Relaxed structures from a DFT study of a free-standing 0.85 nm diameter [2-1-10] nanowire of WC (P-6m2); 16 atoms per repeat

They can include metastable forms, forms that only their symmetry keeps from distorting, and reference structures, such as a clean host or a free molecule. Many lattices were held, and may come from another functional.

A wire (8 C and 8 W atoms), relaxed in PBEsol:
16
Lattice="2.9164 0 0 0 19.3 0 0 -9.65 16.7143" pbc="T F F"
W 1.458 6.884 5.496
W 1.458 4.082 5.616
C 0 8.082 6.037
C 0 2.79 6.383
C 0 5.492 6.363
W 0 1.438 7.911
W 0 7.031 7.921
W 0 4.201 8.021
C 1.458 2.748 8.76
C 1.458 5.597 8.824
C 1.458 8.094 8.975
W 1.458 1.42 10.282
W 1.458 4.148 10.497
W 1.458 6.92 10.525
C 0 2.643 11.012
C 0 5.63 11.09

A wire (8 C and 8 W atoms, net moment 0.4 μB), relaxed in r2SCAN:
16
Lattice="2.9164 0 0 0 19.3 0 0 -9.65 16.7143" pbc="T F F"
W 1.458 6.91 5.486
W 1.458 4.077 5.592
C 0 8.103 6.013
C 0 5.487 6.343
C 0 2.795 6.372
W 0 1.42 7.901
W 0 7.039 7.915
W 0 4.192 8.014
C 1.458 2.734 8.769
C 1.458 5.596 8.823
C 1.458 8.095 8.985
W 1.458 1.411 10.298
W 1.458 4.143 10.509
W 1.458 6.924 10.536
C 0 2.634 11.042
C 0 5.64 11.115
